Relaxed surfaces of HoRhSn (P-62m)

Miller indices refer to the conventional cell with roughly a = 7.5 Å, c = 3.8 Å. A slab's termination, or an adsorbate's site, needn't be the most stable one. Unless it was free, the lattice is the bulk crystal's, which may come from another functional.

A (10-10) slab (6 Ho, 6 Rh and 6 Sn atoms), relaxed in RPBE:
18
Lattice="3.8414 0 0 0 7.6387 0 0 0 27.3112" pbc="T T F"
Ho 0 5.958 7.906
Sn 1.921 1.043 8.294
Rh 1.921 3.905 8.379
Rh 0 0.018 10.316
Ho 0 3.069 10.315
Sn 1.921 5.68 10.447
Sn 1.921 0.982 12.052
Rh 1.921 3.812 12.551
Ho 0 6.088 13.081
Ho 0 2.269 14.23
Rh 1.921 7.632 14.76
Sn 1.921 4.801 15.259
Sn 1.921 1.86 16.865
Rh 0 3.837 16.996
Ho 0 6.888 16.996
Rh 1.921 0.086 18.932
Sn 1.921 4.862 19.017
Ho 0 2.139 19.405

A (10-10) slab with CO added as an adsorbate (1 C, 12 Ho, 1 O, 12 Rh and 12 Sn atoms), relaxed in RPBE with the first 24 atoms held:
38
Lattice="-7.6828 0 0 -3.8414 -7.6387 0 0 0 27.3112" pbc="T T F"
Ho -7.683 -1.681 6.656
Ho -3.841 -1.681 6.656
Sn -9.603 -6.596 7.044
Sn -5.762 -6.596 7.044
Rh -5.762 -3.734 7.129
Rh -1.921 -3.734 7.129
Rh -7.683 -7.621 9.066
Rh -3.841 -7.621 9.066
Ho -7.683 -4.57 9.065
Ho -3.841 -4.57 9.065
Sn -5.762 -1.959 9.197
Sn -1.921 -1.959 9.197
Sn -9.603 -6.657 10.802
Sn -5.762 -6.657 10.802
Rh -9.603 -3.826 11.301
Rh -5.762 -3.826 11.301
Ho -7.683 -1.551 11.831
Ho -3.841 -1.551 11.831
Ho -7.683 -5.37 12.98
Ho -3.841 -5.37 12.98
Rh -5.762 -0.007 13.51
Rh -1.921 -0.007 13.51
Sn -5.762 -2.838 14.009
Sn -1.921 -2.838 14.009
Sn -9.604 -5.763 15.62
Sn -5.762 -5.829 15.649
Rh -7.651 -3.812 15.727
Rh -3.874 -3.811 15.727
Ho -7.677 -0.747 15.731
Ho -3.847 -0.747 15.732
Rh -9.604 -7.501 17.682
Sn -1.92 -2.712 17.698
Sn -5.763 -2.712 17.753
Rh -5.762 -7.454 18.002
Ho -7.697 -5.396 18.187
Ho -3.828 -5.395 18.187
C -5.769 -7.406 19.88
O -5.774 -7.437 21.054

A (10-10) slab with CO added as an adsorbate (1 C, 12 Ho, 1 O, 12 Rh and 12 Sn atoms), relaxed in RPBE with the first 24 atoms held:
38
Lattice="-7.6828 0 0 -3.8414 -7.6387 0 0 0 27.3112" pbc="T T F"
Ho -7.683 -1.681 6.656
Ho -3.841 -1.681 6.656
Sn -9.603 -6.596 7.044
Sn -5.762 -6.596 7.044
Rh -5.762 -3.734 7.129
Rh -1.921 -3.734 7.129
Rh -7.683 -7.621 9.066
Rh -3.841 -7.621 9.066
Ho -7.683 -4.57 9.065
Ho -3.841 -4.57 9.065
Sn -5.762 -1.959 9.197
Sn -1.921 -1.959 9.197
Sn -9.603 -6.657 10.802
Sn -5.762 -6.657 10.802
Rh -9.603 -3.826 11.301
Rh -5.762 -3.826 11.301
Ho -7.683 -1.551 11.831
Ho -3.841 -1.551 11.831
Ho -7.683 -5.37 12.98
Ho -3.841 -5.37 12.98
Rh -5.762 -0.007 13.51
Rh -1.921 -0.007 13.51
Sn -5.762 -2.838 14.009
Sn -1.921 -2.838 14.009
Sn -9.598 -5.777 15.622
Sn -5.78 -5.826 15.671
Rh -7.665 -3.828 15.7
Rh -3.866 -3.822 15.724
Ho -7.657 -0.75 15.675
Ho -3.836 -0.756 15.777
Rh -9.668 -7.508 17.685
Sn -5.811 -2.742 17.712
Sn -1.859 -2.724 17.699
Rh -5.681 -7.523 17.938
Ho -3.825 -5.375 18.188
Ho -7.769 -5.422 18.263
C -5.999 -6.848 19.651
O -6.78 -6.307 20.408
